Orthorhombic Ni3Sn2In from first principles

This crystal was built from Ni3Sn2Sb (Cmcm; itself a constructed crystal) by replacing Sb by In.

The geometry is from r2SCAN (VASP, 450 eV cutoff) under symmetry constraints. Values from PBEsol (VASP), the machine-learned potential PET-OMat-S and BEEF-vdW (VASP) follow a separate relaxation.

Computing times, on virtual CPUs of a shared AMD EPYC server
Method | k-points | One run
r2SCAN (VASP) | 6×6×6 | 3.3 min on 16 CPUs
PBEsol (VASP) | 6×6×6 | 1.9 min on 8 CPUs
BEEF-vdW (VASP) | 6×6×6 | 2.9 min on 8 CPUs
SCAN (VASP) | 6×6×6 | 9.8 min on 6 CPUs
PET-OMat-S | n/a | under 1 s on 1 CPU
One run is the wall time to compute the 12-atom cell from scratch, at fixed geometry with those k-points, plus any analysis of its bands, orbitals and charges, which differs between methods.

The properties listed below are for a state with no moment on Ni. BEEF-vdW is a GGA with nonlocal correlation for dispersion forces, fitted with surface chemistry in mind. The density of states is a broadened average over interpolated bands, and can be 20% or more from the value at the Fermi level itself.

Property | r2SCAN | PBEsol | PET-OMat-S | BEEF-vdW
Formation energy (eV/atom) | −0.174 | −0.235 | −0.190 | −0.165
Volume per atom (Å³) | 17.12 | 16.83 | 17.56 | 18.05
Bulk modulus (GPa) | n/a | n/a | 105 | n/a
Density of states within 0.4 eV of E_F (states/eV per atom) | 0.49 | 0.51 | n/a | 0.55

It has no band gap in r2SCAN, and the states at the Fermi level are mainly Ni d.

At 0 K, PET-OMat-S finds no imaginary vibration in a supercell of 24 atoms.

Orthorhombic, Cmcm (No. 63), with a = 11.891 Å, b = 6.843 Å, c = 5.049 Å
Ni 4a (0, 0, 0), 8e (0.3275, 0, 0)
Sn 8g (0.3363, 0.330, 1/4)
In 4c (0, 0.340, 1/4)